Relaxed point defects in Y2O3 (Ia-3)

Each is one defect in a periodic cell, named by the atoms that it adds and removes. Nearby atoms may have rearranged, and its site needn't be the most stable one. Unless it was free, the lattice is the bulk crystal's, which may come from another functional.

One interstitial He atom (HeO24Y16), relaxed in r2SCAN with the lattice free:
41
Lattice="5.3095 5.3095 -5.3095 5.3112 5.3112 5.3129 5.3129 -5.3112 5.3112" pbc="T T T"
O 6.711 4.252 -3.833
O 6.711 6.344 -1.508
O 6.377 1.479 -1.398
O 4.285 3.805 -1.398
O 1.512 1.369 -1.063
O 9.145 3.916 -1.076
Y 7.977 2.284 -0.027
Y 5.327 5.296 -0.013
Y 7.989 7.605 -0.01
O 3.838 1.369 1.029
O 6.8 3.916 1.019
O 9.608 1.456 1.367
O 11.703 3.801 1.367
He 9.226 3.882 1.4
O 6.717 1.035 1.477
O 9.26 6.358 1.481
Y 5.331 2.647 2.288
Y 10.64 7.954 2.296
Y 3.022 -0.014 2.638
Y 8.339 -0.013 2.636
Y 7.629 5.31 2.65
Y 12.95 5.293 2.638
Y 5.327 -2.665 2.987
Y 10.654 2.633 2.998
O 6.712 -1.054 3.8
O 9.26 4.263 3.827
O 4.29 1.482 3.915
O 6.379 3.805 3.91
O 9.149 1.373 4.247
O 12.136 3.914 4.253
Y 7.989 -2.323 5.296
Y 5.347 0.003 5.279
Y 7.991 2.995 5.296
Y 5.328 5.296 5.298
Y 10.64 5.295 5.3
O 6.827 1.368 6.337
O 14.46 3.915 6.339
O 11.686 1.481 6.68
O 9.6 3.804 6.679
O 9.261 -1.055 6.789
O 9.26 1.031 9.113
